Relaxed structures from a DFT study of an O vacancy in amorphous In-Ga-Zn oxide (In:Ga:Zn = 2:1:3)

They can include metastable forms and reference structures, such as a clean host or a free molecule. Learned potentials proposed many of the starting structures, and made any amorphous part.

A periodic cell (Ga12In24O89Zn36, charge +2), relaxed in r2SCAN:
161
Lattice="12.5641 0 0 0 12.5641 0 0 0 12.5641" pbc="T T T"
Zn 5.262 6.791 0.008
In 9.796 1.58 0.145
O 8.628 10.244 0.234
O 2.829 2.124 0.263
O 3.868 5.052 0.299
O 0.851 6.934 0.419
O 10.234 5.634 0.623
Zn 4.269 9.771 0.552
In 0.355 8.927 0.738
O 4.042 11.921 0.746
O 6.599 5.627 0.791
Zn 2.614 6.408 0.849
O 0.722 0.383 0.898
Ga 0.961 2.225 0.866
O 5.83 2.367 0.859
O 3.96 7.888 0.964
O 11.565 2.605 1.083
O 8.705 3.185 1.14
Zn 2.038 11.6 1.114
Ga 11.668 12.323 1.52
In 5.245 4.251 1.72
O 11.689 10.448 1.67
O 7.163 8.286 1.792
O 9.855 0.257 1.857
Zn 8.879 11.158 1.963
O 6.965 11.737 1.979
Zn 6.489 1.088 2.079
Ga 10.557 6.162 2.339
O 11.358 7.859 2.343
Zn 6.613 9.864 2.646
O 1.561 8.796 2.683
O 4.636 9.937 2.724
Zn 4.211 11.921 2.697
O 1.158 2.682 2.806
O 2.419 6.057 2.819
Zn 11.792 3.344 2.874
Ga 8.43 3.332 2.971
In 7.138 6.601 2.963
O 11.986 5.262 3.051
O 5.098 6.212 3.119
In 3.767 7.833 3.095
Ga 10.956 9.494 3.114
O 2.285 11.792 3.082
In 0.629 6.971 3.203
O 6.957 4.384 3.253
O 7.824 1.627 3.396
O 4.085 3.492 3.379
Zn 2.24 4.222 3.39
O 11.897 0.265 3.475
O 9.152 5.977 3.475
O 9.209 9.889 3.459
Zn 10.012 1.123 3.612
O 5.281 0.571 3.736
O 10.1 3.086 3.894
In 1.222 0.819 4.135
In 1.583 10.095 4.324
Ga 4.531 2.064 4.515
Zn 5.341 4.755 4.533
O 11.901 9.994 4.615
O 6.78 10.496 4.644
In 7.346 12.534 4.567
Zn 4.804 10.227 4.692
O 7.13 7.808 4.813
O 3.345 8.891 4.955
Ga 8.384 9.178 5.042
O 9.425 12.527 5.041
O 0.267 7.42 5.201
Zn 11.27 11.809 5.163
O 2.904 1.588 5.304
O 1.595 4.882 5.328
Ga 9.453 6.148 5.335
O 5.71 2.996 5.545
O 9.792 7.931 5.561
O 1.269 11.686 5.597
Zn 10.816 3.204 5.824
O 0.014 2.28 5.852
Ga 0.101 5.785 5.971
O 4.88 5.858 5.99
Zn 11.545 8.616 6.041
O 10.912 5.194 6.091
Zn 1.76 3.041 6.156
O 7.952 5.472 6.17
O 4.434 11.104 6.399
In 7.459 3.482 6.492
Zn 3.105 5.625 6.452
O 7.211 0.16 6.623
In 6.427 6.981 6.644
Zn 3.163 0.059 6.703
O 8.425 9.996 6.74
Zn 9.318 0.54 6.999
O 9.323 2.636 6.964
In 6.515 10.782 7.127
O 11.251 12.398 7.068
In 3.672 9.229 7.184
O 1.607 9.343 7.326
O 2.866 3.938 7.479
O 5.707 8.807 7.519
Zn 12.4 1.394 7.6
In 0.39 11.11 7.564
O 0.335 6.3 7.779
O 11.511 9.474 7.769
O 1.629 0.284 7.873
O 3.14 7.125 7.854
O 4.554 0.834 8.057
Zn 6.57 1.015 8.216
Ga 1.391 7.736 8.212
O 6.491 2.989 8.289
In 9.49 9.523 8.439
In 4.205 2.775 8.627
O 12.162 3.764 8.672
O 6.384 6.154 8.685
In 11.11 5.599 8.822
O 8.523 0.97 8.912
Zn 1.462 4.243 8.859
O 9.104 4.939 9.106
O 10.223 7.558 9.176
O 6.437 11.426 9.235
O 3.862 10.086 9.301
In 9.114 2.881 9.377
In 4.151 6.246 9.504
O 7.776 8.87 9.538
Zn 4.526 12.118 9.55
O 12.288 1.159 9.571
Zn 6.542 4.426 9.598
In 8.208 6.85 9.555
Zn 1.679 0.828 9.723
O 2.409 2.62 9.799
Zn 11.902 9.032 9.794
O 0.29 10.851 9.755
O 9.82 11.003 9.936
O 1.166 8.21 9.984
In 5.788 9.328 9.955
O 4.653 4.274 10.064
Zn 8.188 12.064 10.118
O 2.236 5.497 10.212
Zn 11.448 12.182 10.265
Zn 12.203 2.853 10.438
In 2.137 10.222 10.493
O 2.894 12.279 10.749
O 5.03 7.532 10.804
O 5.124 1.247 10.914
O 11.653 5.752 10.877
O 7.497 3.472 11.022
O 10.311 2.916 11.12
Zn 0.86 6.538 11.088
In 2.897 3.808 11.481
O 8.46 6.912 11.643
Zn 10.48 7.111 11.687
O 11.376 8.858 11.728
Ga 6.574 2.006 11.764
O 7.825 0.587 11.865
Zn 10.264 10.478 11.892
O 0.75 3.53 11.996
O 5.93 9.927 12.011
Ga 3.77 0.734 12.1
O 10.934 12.349 12.15
Zn 11.53 4.333 12.431
In 8.32 4.867 12.495
Zn 7.7 8.547 12.546
O 2.03 10 12.56
Zn 6.999 11.436 12.553

A periodic cell (Ga12In24O89Zn36, charge +2), relaxed in HSE06:
161
Lattice="12.5641 0 0 0 12.5641 0 0 0 12.5641" pbc="T T T"
Zn 5.235 6.782 0.011
Zn 7.714 8.539 0.004
In 9.807 1.577 0.144
O 2.822 2.117 0.247
O 8.636 10.237 0.236
O 3.849 5.037 0.318
O 0.862 6.957 0.415
O 10.209 5.629 0.63
Zn 4.283 9.77 0.564
In 0.353 8.933 0.736
O 4.028 11.923 0.744
O 6.584 5.622 0.778
O 0.718 0.385 0.903
Ga 0.958 2.223 0.866
O 5.848 2.373 0.868
Zn 2.611 6.414 0.876
O 3.958 7.891 0.983
O 11.565 2.603 1.078
O 8.706 3.176 1.124
Zn 2.034 11.601 1.11
Ga 11.671 12.319 1.521
In 5.254 4.25 1.715
O 11.69 10.446 1.672
O 9.865 0.256 1.846
O 7.169 8.279 1.807
Zn 8.884 11.159 1.963
O 6.968 11.726 1.968
Zn 6.487 1.074 2.084
Ga 10.552 6.167 2.337
O 11.354 7.859 2.343
O 1.544 8.799 2.687
O 4.641 9.935 2.741
Zn 6.616 9.863 2.659
Zn 4.208 11.912 2.695
O 1.162 2.68 2.803
O 2.412 6.075 2.841
Zn 11.794 3.35 2.865
Ga 8.423 3.312 2.954
O 11.994 5.27 3.012
In 7.138 6.611 2.981
O 5.105 6.228 3.129
In 3.767 7.835 3.104
Ga 10.956 9.49 3.113
O 2.283 11.788 3.084
O 6.973 4.394 3.227
In 0.619 6.98 3.205
O 7.825 1.611 3.393
O 4.096 3.499 3.374
Zn 2.246 4.227 3.388
O 11.904 0.27 3.474
O 9.153 6.011 3.478
O 9.213 9.887 3.464
Zn 10.01 1.117 3.606
O 5.278 0.568 3.734
O 10.094 3.082 3.871
In 1.229 0.806 4.122
In 1.581 10.098 4.314
Ga 4.539 2.068 4.504
Zn 5.357 4.75 4.523
O 11.899 9.986 4.61
O 6.789 10.508 4.647
In 7.346 12.54 4.584
Zn 4.822 10.206 4.714
O 7.129 7.813 4.826
O 3.338 8.897 4.951
O 9.422 12.531 5.039
Ga 8.387 9.181 5.051
O 0.257 7.411 5.194
Zn 11.277 11.81 5.158
O 2.907 1.587 5.286
O 1.593 4.884 5.34
Ga 9.451 6.159 5.334
O 5.757 2.977 5.505
O 9.785 7.936 5.577
O 1.24 11.676 5.579
Zn 10.8 3.214 5.813
O 0.001 2.287 5.869
Ga 0.098 5.786 5.977
O 4.895 5.823 6.004
Zn 11.541 8.616 6.04
Zn 1.754 3.039 6.141
O 10.914 5.196 6.053
O 7.949 5.483 6.166
O 4.438 11.097 6.416
In 7.456 3.51 6.503
Zn 3.115 5.611 6.465
O 7.206 0.135 6.629
In 6.416 6.976 6.643
Zn 3.182 0.069 6.705
O 8.421 9.989 6.752
O 9.301 2.643 6.945
Zn 9.32 0.555 6.99
In 6.519 10.768 7.144
O 11.251 12.375 7.069
In 3.671 9.235 7.196
O 1.618 9.34 7.334
O 2.857 3.921 7.482
O 5.693 8.802 7.488
Zn 12.406 1.356 7.584
In 0.393 11.095 7.557
O 0.311 6.325 7.775
O 11.512 9.469 7.78
O 1.636 0.256 7.859
O 3.138 7.116 7.865
O 4.551 0.853 8.074
Zn 6.564 1.042 8.184
Ga 1.393 7.735 8.213
O 6.461 3.011 8.27
In 9.489 9.511 8.439
In 4.193 2.786 8.636
O 12.17 3.801 8.698
O 6.399 6.162 8.687
O 8.508 1.005 8.908
Zn 1.472 4.246 8.873
In 11.114 5.61 8.855
O 9.115 4.934 9.108
O 10.204 7.551 9.169
O 6.439 11.409 9.236
O 3.87 10.065 9.317
In 9.104 2.894 9.398
In 4.138 6.251 9.516
O 7.761 8.856 9.51
O 12.303 1.157 9.558
Zn 6.524 4.427 9.598
In 8.208 6.846 9.556
Zn 4.549 12.12 9.558
Zn 1.694 0.826 9.701
O 0.312 10.858 9.745
O 2.418 2.621 9.811
Zn 11.916 9.051 9.801
O 9.82 10.999 9.921
O 1.17 8.217 9.977
In 5.793 9.319 9.968
O 4.637 4.286 10.057
Zn 8.196 12.081 10.094
O 2.239 5.501 10.228
Zn 11.463 12.182 10.261
Zn 12.199 2.845 10.431
In 2.145 10.227 10.491
O 2.906 12.276 10.738
O 5.03 7.523 10.801
O 5.139 1.236 10.937
O 11.65 5.765 10.894
O 7.49 3.481 11.026
O 10.311 2.896 11.115
Zn 0.858 6.553 11.09
In 2.883 3.81 11.491
O 8.454 6.904 11.638
Zn 10.472 7.115 11.695
O 11.376 8.863 11.728
Ga 6.587 2.004 11.776
O 7.834 0.585 11.858
Zn 10.259 10.485 11.882
O 0.746 3.524 11.999
O 5.931 9.922 12.008
Ga 3.767 0.732 12.093
O 10.938 12.351 12.143
Zn 11.522 4.332 12.434
In 8.303 4.869 12.508
O 2.009 10.007 12.546
Zn 7.011 11.426 12.555

A periodic cell (Ga12In24O89Zn36, charge +2), relaxed in r2SCAN:
161
Lattice="12.5641 0 0 0 12.5641 0 0 0 12.5641" pbc="T T T"
O 1.996 9.935 0.001
O 8.524 10.249 0.105
In 9.762 1.625 0.202
O 2.824 2.082 0.239
O 3.777 4.988 0.206
Zn 5.573 7.036 0.18
O 0.879 6.899 0.447
Zn 4.159 9.734 0.543
O 10.231 5.599 0.589
In 0.272 8.887 0.741
Ga 0.956 2.177 0.834
Zn 2.679 6.439 0.796
O 3.955 11.884 0.812
O 0.699 0.333 0.903
O 5.831 2.396 0.896
O 6.677 5.516 0.939
O 11.565 2.612 1.079
O 4.031 7.84 1.082
Zn 1.987 11.525 1.157
O 8.658 3.26 1.388
O 7.006 8.206 1.471
Ga 11.627 12.283 1.509
In 5.068 4.252 1.619
O 11.509 10.402 1.623
Zn 8.877 11.197 1.814
O 9.815 0.301 1.877
O 6.962 11.776 2.004
Zn 6.5 1.185 2.171
Ga 10.53 6.098 2.322
O 11.296 7.802 2.284
Zn 6.625 9.826 2.463
O 1.495 8.779 2.625
O 4.695 9.892 2.738
Zn 4.21 11.886 2.727
O 1.2 2.651 2.781
O 2.489 6.029 2.811
Zn 11.851 3.306 2.886
In 7.196 6.664 2.88
O 11.989 5.236 3.02
O 5.247 5.985 3.087
In 0.642 6.93 3.113
Ga 10.795 9.384 3.104
O 2.28 11.716 3.116
In 3.863 7.676 3.201
Ga 8.526 3.431 3.253
O 9.015 9.858 3.268
O 11.897 0.236 3.434
O 4.155 3.456 3.396
Zn 2.268 4.192 3.402
O 9.095 5.858 3.465
O 7.755 1.713 3.591
O 5.255 0.569 3.744
Zn 10.06 1.088 3.661
O 10.232 3.01 3.959
In 1.204 0.748 4.124
In 1.527 10.008 4.301
O 11.841 9.971 4.494
In 7.406 12.412 4.462
Ga 4.426 1.998 4.554
O 7.421 4.218 4.567
Zn 5.421 4.661 4.652
O 7.119 7.792 4.683
Zn 4.77 10.194 4.669
O 6.745 10.462 4.715
O 3.334 8.829 4.938
Ga 8.342 9.197 4.974
O 9.448 12.413 5.016
O 0.298 7.435 5.126
O 9.908 8.064 5.072
Zn 11.34 11.756 5.155
O 2.801 1.514 5.313
O 1.59 4.887 5.28
Ga 9.408 6.311 5.415
O 1.118 11.59 5.567
O 4.822 6.065 5.794
O 12.554 2.265 5.876
O 5.271 2.929 5.883
Zn 10.82 3.247 5.881
Ga 0.1 5.811 5.914
Zn 11.554 8.633 5.957
Zn 1.709 3.056 6.125
O 10.885 5.263 6.055
In 7.341 2.791 6.197
O 4.411 11.088 6.368
O 7.175 0.375 6.503
Zn 3.133 5.648 6.462
In 6.388 7.04 6.646
O 8.418 9.965 6.713
Zn 3.182 0.034 6.755
O 9.319 2.563 6.924
O 8.355 6.46 6.914
Zn 9.387 0.48 6.988
In 6.514 10.834 7.053
O 11.26 12.355 7.062
In 3.667 9.214 7.206
O 1.603 9.28 7.342
O 2.837 3.969 7.412
O 5.713 8.856 7.522
Zn 12.406 1.345 7.598
In 0.364 11.036 7.574
O 0.359 6.265 7.737
O 11.459 9.425 7.691
O 1.623 0.18 7.867
O 3.194 7.103 7.919
O 4.57 0.776 8.098
Ga 1.43 7.668 8.24
O 6.693 2.873 8.274
Zn 6.602 0.873 8.356
In 4.254 2.783 8.393
In 9.467 9.49 8.442
O 12.168 3.709 8.639
O 6.241 6.1 8.706
Zn 1.465 4.193 8.837
In 11.145 5.554 8.797
O 8.606 0.847 8.899
O 9.188 4.868 9.186
O 6.492 11.436 9.16
In 9.007 2.829 9.283
In 8.225 6.748 9.263
O 10.309 7.543 9.255
O 3.853 10.066 9.299
Zn 6.524 4.354 9.538
O 12.292 1.107 9.57
In 4.198 6.213 9.627
O 7.79 8.781 9.582
Zn 4.52 12.068 9.608
Zn 1.689 0.812 9.695
O 2.456 2.567 9.662
Zn 11.873 8.94 9.785
O 0.242 10.762 9.757
In 5.794 9.297 9.944
O 4.64 4.153 9.979
O 1.157 8.159 10
O 9.843 10.932 9.953
O 2.246 5.456 10.192
Zn 8.259 12.031 10.197
Zn 11.451 12.142 10.287
Zn 12.082 2.808 10.407
In 2.112 10.18 10.491
O 2.841 12.231 10.761
O 11.709 5.677 10.859
O 5.079 7.533 10.927
O 5.144 1.074 11.004
O 7.431 3.437 11.047
O 10.202 2.881 11.122
Zn 0.89 6.488 11.115
In 2.883 3.704 11.383
O 8.435 6.763 11.486
Zn 10.449 7.024 11.532
O 11.328 8.791 11.741
Ga 6.536 1.973 11.79
O 7.824 0.584 11.906
O 0.735 3.425 11.922
O 5.666 10.144 11.895
Zn 10.285 10.444 11.922
Ga 3.721 0.645 12.125
O 10.887 12.34 12.165
Zn 7.975 8.451 12.334
Zn 11.573 4.322 12.423
In 8.346 4.781 12.476
Zn 6.854 11.468 12.535

A periodic cell (Ga12In24O89Zn36, charge +2), relaxed in HSE06:
161
Lattice="12.5641 0 0 0 12.5641 0 0 0 12.5641" pbc="T T T"
Zn 5.232 6.753 0.009
Zn 7.723 8.504 0.008
In 9.804 1.548 0.142
O 2.818 2.087 0.245
O 8.632 10.207 0.236
O 3.846 5.007 0.316
O 0.859 6.927 0.415
O 10.206 5.601 0.629
Zn 4.277 9.741 0.56
In 0.351 8.903 0.735
O 4.023 11.894 0.744
O 6.581 5.593 0.776
O 0.713 0.356 0.902
Ga 0.954 2.195 0.864
O 5.846 2.344 0.866
Zn 2.608 6.384 0.874
O 3.954 7.862 0.982
O 11.561 2.573 1.077
O 8.703 3.147 1.122
Zn 2.03 11.572 1.108
Ga 11.667 12.29 1.52
In 5.251 4.221 1.713
O 11.689 10.417 1.672
O 9.863 0.227 1.846
O 7.166 8.249 1.807
Zn 8.88 11.131 1.964
O 6.965 11.697 1.965
Zn 6.482 1.045 2.083
Ga 10.548 6.139 2.336
O 11.351 7.83 2.344
O 1.54 8.769 2.687
Zn 6.611 9.835 2.654
O 4.636 9.905 2.74
Zn 4.202 11.883 2.694
O 1.158 2.65 2.802
O 2.409 6.045 2.839
Zn 11.79 3.32 2.864
Ga 8.419 3.282 2.952
O 11.99 5.24 3.009
In 7.136 6.581 2.981
O 5.103 6.198 3.127
In 3.764 7.804 3.103
Ga 10.956 9.463 3.113
O 2.277 11.759 3.081
O 6.969 4.364 3.226
In 0.617 6.949 3.205
O 7.82 1.582 3.391
O 4.092 3.47 3.371
Zn 2.243 4.197 3.386
O 11.9 0.239 3.475
O 9.15 5.981 3.478
O 9.213 9.86 3.464
Zn 10.005 1.088 3.605
O 5.273 0.538 3.732
O 10.09 3.053 3.869
In 1.224 0.776 4.122
In 1.581 10.069 4.313
Ga 4.534 2.039 4.503
Zn 5.354 4.72 4.521
O 11.9 9.96 4.611
O 6.787 10.479 4.642
In 7.339 12.512 4.583
Zn 4.82 10.174 4.713
O 7.126 7.784 4.824
O 3.336 8.865 4.949
Ga 8.383 9.152 5.049
O 9.415 12.503 5.038
O 0.252 7.381 5.192
Zn 11.265 11.779 5.156
O 2.903 1.559 5.284
O 1.589 4.855 5.337
Ga 9.447 6.13 5.335
O 5.753 2.948 5.502
O 9.78 7.908 5.577
O 1.256 11.647 5.583
Zn 10.797 3.184 5.812
O 12.562 2.257 5.867
Ga 0.095 5.756 5.976
O 4.891 5.796 6
Zn 11.538 8.587 6.038
Zn 1.75 3.01 6.139
O 10.91 5.166 6.052
O 7.944 5.454 6.165
O 4.435 11.066 6.414
In 7.452 3.48 6.502
Zn 3.111 5.582 6.463
O 7.2 0.106 6.628
In 6.412 6.947 6.642
Zn 3.17 0.033 6.7
O 8.417 9.962 6.749
O 9.297 2.614 6.944
Zn 9.314 0.527 6.988
In 6.515 10.739 7.144
O 11.248 12.345 7.064
In 3.667 9.205 7.196
O 1.614 9.309 7.333
O 2.853 3.893 7.48
O 5.69 8.772 7.486
Zn 12.403 1.326 7.583
In 0.389 11.066 7.554
O 0.309 6.294 7.774
O 11.508 9.44 7.778
O 1.629 0.227 7.86
O 3.135 7.086 7.864
O 4.543 0.821 8.071
Zn 6.557 1.011 8.184
Ga 1.39 7.704 8.212
O 6.454 2.98 8.266
In 9.485 9.482 8.436
In 4.187 2.755 8.633
O 12.165 3.772 8.697
O 6.395 6.13 8.686
O 8.504 0.977 8.906
Zn 1.467 4.217 8.872
In 11.111 5.581 8.854
O 9.112 4.906 9.106
O 10.202 7.523 9.169
O 6.435 11.38 9.234
O 3.866 10.036 9.315
In 9.103 2.865 9.396
In 4.136 6.22 9.515
O 7.757 8.825 9.504
O 12.297 1.129 9.557
Zn 6.519 4.395 9.595
In 8.205 6.816 9.553
Zn 4.543 12.089 9.555
Zn 1.688 0.797 9.702
O 0.307 10.827 9.743
O 2.413 2.592 9.809
Zn 11.911 9.021 9.799
O 9.816 10.97 9.919
O 1.165 8.187 9.976
In 5.79 9.29 9.967
O 4.632 4.254 10.056
Zn 8.192 12.053 10.091
O 2.236 5.471 10.227
Zn 11.459 12.153 10.259
Zn 12.195 2.816 10.431
In 2.14 10.196 10.489
O 2.901 12.245 10.738
O 5.025 7.495 10.8
O 5.136 1.204 10.936
O 11.647 5.736 10.894
O 7.487 3.451 11.023
O 10.307 2.868 11.115
Zn 0.856 6.523 11.089
In 2.88 3.779 11.489
O 8.453 6.875 11.636
Zn 10.471 7.085 11.693
O 11.372 8.834 11.728
Ga 6.584 1.975 11.773
O 7.831 0.556 11.857
Zn 10.255 10.456 11.88
O 0.743 3.495 11.998
O 5.921 9.9 12.004
Ga 3.763 0.701 12.091
O 10.934 12.321 12.141
Zn 11.518 4.303 12.434
In 8.301 4.838 12.505
O 2.006 9.977 12.544
Zn 7.006 11.397 12.551

A periodic cell (Ga12In24O89Zn36, charge +2), relaxed in r2SCAN:
161
Lattice="12.5641 0 0 0 12.5641 0 0 0 12.5641" pbc="T T T"
In 9.845 1.468 0.067
Zn 6.886 11.423 0.092
O 4.02 5.029 0.211
Zn 12.425 5.057 0.208
O 2.93 2.078 0.251
O 8.571 10.256 0.261
O 9.625 6.222 0.383
O 0.977 6.868 0.376
Zn 4.285 9.578 0.555
O 4.163 11.866 0.731
O 5.864 2.263 0.789
In 0.391 8.942 0.793
O 0.958 0.153 0.943
Ga 1.089 2.023 0.86
Zn 2.753 6.384 0.856
O 4.18 7.686 1.039
O 11.739 1.938 1.126
O 9.223 3.214 1.12
Zn 2.233 11.382 1.205
Ga 11.739 12.421 1.496
O 7.199 8.128 1.602
In 5.158 4.104 1.679
O 11.675 10.463 1.702
O 9.819 0.252 1.873
O 7.17 4.645 1.867
Zn 8.906 11.168 1.948
O 11.945 5.162 2.135
Ga 10.351 6.202 2.065
O 6.985 11.824 2.116
Zn 6.687 1.27 2.15
O 11.306 7.789 2.343
Zn 11.798 3.197 2.618
Zn 6.766 9.695 2.65
Zn 4.49 11.873 2.633
O 1.491 8.701 2.673
O 4.79 9.82 2.676
O 1.208 2.616 2.779
O 2.423 5.986 2.829
Ga 8.687 3.641 2.859
In 7.282 6.585 2.984
O 5.259 5.991 3.075
In 0.552 6.838 3.122
Ga 10.913 9.459 3.092
O 2.528 11.649 3.147
In 3.92 7.655 3.187
O 9.143 5.546 3.272
O 4.066 3.446 3.36
Zn 2.207 4.149 3.425
O 9.139 9.843 3.406
O 11.957 0.246 3.48
O 7.773 2.111 3.537
Zn 10.066 1.185 3.571
O 5.36 0.637 3.748
O 10.317 3.092 3.865
In 1.342 0.682 4.016
In 1.584 9.994 4.335
Ga 4.506 2.049 4.54
In 7.379 12.553 4.458
Zn 5.162 4.829 4.641
O 11.872 9.948 4.599
Zn 4.792 10.205 4.618
O 7.08 7.828 4.732
O 6.786 10.495 4.668
O 3.362 8.825 4.888
O 9.418 12.557 4.948
O 0.13 7.255 5.101
Ga 8.379 9.164 5.057
Zn 11.304 11.819 5.107
O 9.802 7.865 5.223
O 2.872 1.563 5.293
O 1.466 4.833 5.329
O 1.245 11.648 5.537
O 5.557 3.156 5.555
Zn 10.754 3.216 5.833
O 7.711 5.268 5.772
O 4.665 6.246 5.783
O 12.488 2.335 6.04
Ga 9.257 6.297 6.035
Zn 11.471 8.559 5.962
Ga 12.542 5.725 6.068
Zn 1.697 2.992 6.177
O 10.771 5.196 6.313
O 4.397 11.047 6.331
In 7.414 3.321 6.433
Zn 3.012 5.645 6.436
O 7.161 0.215 6.517
In 6.424 6.959 6.671
Zn 3.101 12.542 6.683
O 8.46 10.023 6.757
Zn 9.285 0.434 6.965
O 9.281 2.567 6.976
In 6.503 10.794 7.025
O 11.22 12.322 7.031
In 3.662 9.173 7.148
O 1.55 9.321 7.118
O 2.86 3.945 7.452
O 8.465 7.251 7.533
In 0.326 11.042 7.515
O 5.716 8.813 7.587
Zn 12.331 1.346 7.676
O 0.217 6.329 7.824
O 3.015 7.134 7.817
O 11.438 9.264 7.766
O 1.584 0.204 7.861
O 4.546 0.785 7.994
Ga 1.272 7.792 8.11
Zn 6.568 0.941 8.219
O 6.512 2.936 8.311
In 9.357 9.166 8.447
In 4.196 2.723 8.576
O 6.118 5.988 8.618
O 8.492 0.797 8.866
O 12.149 3.782 8.859
Zn 1.445 4.14 8.879
In 11.09 5.56 9.04
O 9.098 4.86 9.24
O 3.781 10.139 9.196
O 6.441 11.295 9.167
In 9.023 2.759 9.32
In 4.092 6.171 9.404
Zn 4.482 12.07 9.488
O 12.254 1.147 9.629
In 7.983 6.644 9.574
Zn 1.619 0.768 9.715
O 10.221 7.497 9.656
O 0.281 10.841 9.692
O 2.397 2.543 9.765
Zn 6.458 4.343 9.786
Zn 11.835 9.101 9.812
O 1.151 8.286 9.888
In 5.683 9.293 9.894
O 9.815 10.761 9.911
O 4.574 4.162 10.069
Zn 8.207 11.877 10.082
O 2.235 5.423 10.207
O 7.69 8.615 10.223
Zn 11.398 12.12 10.228
In 2.126 10.201 10.491
Zn 12.099 2.86 10.625
O 4.589 7.666 10.706
O 5.101 1.081 10.845
O 2.836 12.229 10.757
O 10.221 2.684 11.002
O 7.492 3.211 11.009
Zn 1.022 6.693 10.959
O 11.835 5.784 11.056
In 2.92 3.735 11.447
O 7 5.977 11.477
Zn 10.568 7.211 11.606
Ga 6.561 1.783 11.693
O 7.817 0.407 11.838
O 11.505 8.92 11.798
O 5.842 9.933 11.989
Zn 10.243 10.426 11.957
Ga 3.77 0.625 12.081
O 0.803 3.477 12.138
O 10.979 12.242 12.138
Zn 5.328 6.733 12.256
Zn 7.526 8.678 12.31
In 8.248 4.632 12.507
O 2.178 9.826 12.562

A periodic cell (Ga12In24O89Zn36, charge +2), relaxed in HSE06:
161
Lattice="12.5641 0 0 0 12.5641 0 0 0 12.5641" pbc="T T T"
In 9.863 1.473 0.071
Zn 6.903 11.414 0.091
O 2.923 2.08 0.234
O 4.011 5.016 0.231
Zn 12.427 5.066 0.21
O 8.58 10.25 0.266
O 9.618 6.219 0.377
O 0.978 6.882 0.377
Zn 4.286 9.573 0.558
O 4.151 11.878 0.724
O 5.869 2.255 0.787
In 0.389 8.952 0.783
O 0.949 0.17 0.949
Ga 1.088 2.035 0.865
Zn 2.747 6.384 0.877
O 4.172 7.685 1.048
O 11.738 1.952 1.128
O 9.204 3.216 1.098
Zn 2.228 11.401 1.181
Ga 11.739 12.427 1.504
O 7.2 8.127 1.616
In 5.156 4.082 1.675
O 11.678 10.466 1.703
O 9.833 0.249 1.862
O 7.148 4.638 1.87
Zn 8.919 11.163 1.952
Zn 6.699 1.243 2.133
O 11.94 5.174 2.136
Ga 10.344 6.201 2.058
O 6.993 11.801 2.113
O 11.292 7.785 2.349
Zn 11.804 3.201 2.627
Zn 4.484 11.865 2.625
O 1.458 8.713 2.664
Zn 6.761 9.7 2.653
O 4.785 9.82 2.686
O 1.215 2.619 2.778
Ga 8.685 3.635 2.841
O 2.407 6.003 2.842
In 7.274 6.591 2.987
O 5.261 6.008 3.087
In 0.54 6.854 3.116
Ga 10.925 9.46 3.092
O 2.521 11.648 3.13
O 9.119 5.542 3.24
In 3.921 7.651 3.182
O 4.074 3.454 3.356
Zn 2.212 4.157 3.43
O 9.158 9.848 3.419
O 11.963 0.261 3.485
O 7.814 2.068 3.488
Zn 10.02 1.192 3.559
O 5.365 0.63 3.741
O 10.309 3.098 3.855
In 1.351 0.666 3.998
In 1.598 10 4.31
Ga 4.518 2.05 4.525
In 7.362 12.546 4.473
Zn 5.184 4.829 4.638
O 11.885 9.954 4.593
Zn 4.811 10.165 4.638
O 7.089 7.822 4.74
O 6.793 10.49 4.67
O 9.398 0.001 4.947
O 3.355 8.81 4.874
O 0.127 7.243 5.089
Ga 8.383 9.161 5.059
Zn 11.288 11.824 5.09
O 9.801 7.871 5.245
O 2.878 1.563 5.266
O 1.469 4.836 5.342
O 5.623 3.136 5.497
O 1.278 11.636 5.524
Zn 10.737 3.232 5.831
O 7.72 5.288 5.795
O 4.689 6.199 5.826
Zn 11.485 8.562 5.951
O 12.474 2.368 6.07
Ga 12.543 5.727 6.071
Ga 9.262 6.311 6.058
Zn 1.697 2.987 6.166
O 10.772 5.207 6.297
O 4.402 11.023 6.342
O 7.15 0.176 6.523
In 7.407 3.377 6.482
Zn 3.015 5.635 6.451
In 6.426 6.964 6.681
Zn 3.102 12.533 6.665
O 8.446 10 6.769
Zn 9.277 0.45 6.957
O 9.256 2.582 6.979
In 6.503 10.773 7.042
O 11.226 12.305 7.017
O 1.562 9.321 7.139
In 3.659 9.175 7.167
O 2.86 3.925 7.458
O 8.462 7.255 7.548
In 0.332 11.036 7.501
O 5.703 8.803 7.587
Zn 12.332 1.32 7.662
O 1.583 0.189 7.845
O 0.199 6.351 7.819
O 3.013 7.129 7.827
O 11.442 9.266 7.763
O 4.534 0.793 8.003
Ga 1.275 7.791 8.118
Zn 6.555 0.963 8.187
O 6.473 2.952 8.309
In 9.374 9.158 8.438
In 4.181 2.721 8.597
O 6.124 5.991 8.628
O 8.472 0.823 8.858
O 12.159 3.82 8.883
Zn 1.457 4.151 8.891
In 11.093 5.571 9.064
O 9.104 4.861 9.245
O 3.788 10.124 9.215
O 6.439 11.268 9.168
In 9.018 2.765 9.339
In 4.098 6.173 9.4
Zn 4.497 12.063 9.489
O 12.268 1.15 9.618
In 7.981 6.641 9.573
Zn 1.632 0.769 9.691
O 10.214 7.497 9.655
O 0.294 10.846 9.678
O 2.399 2.548 9.779
Zn 6.443 4.347 9.816
Zn 11.842 9.114 9.812
O 1.152 8.294 9.888
In 5.687 9.28 9.908
O 9.811 10.754 9.896
O 4.557 4.169 10.07
Zn 8.208 11.886 10.056
O 2.248 5.433 10.218
O 7.675 8.589 10.242
Zn 11.425 12.125 10.236
In 2.127 10.209 10.483
Zn 12.102 2.856 10.615
O 4.595 7.653 10.702
O 2.84 12.229 10.748
O 5.108 1.078 10.851
O 10.226 2.649 10.989
O 7.496 3.205 11.014
Zn 1.028 6.704 10.962
O 11.839 5.804 11.063
In 2.912 3.741 11.451
O 6.989 5.949 11.47
Zn 10.571 7.222 11.609
Ga 6.569 1.776 11.695
O 7.818 0.402 11.832
O 11.506 8.931 11.799
Zn 10.237 10.438 11.942
O 5.84 9.93 11.992
Ga 3.769 0.631 12.069
O 0.807 3.485 12.147
O 10.982 12.248 12.133
Zn 5.301 6.704 12.249
Zn 7.525 8.684 12.323
In 8.229 4.641 12.519
O 2.161 9.837 12.546
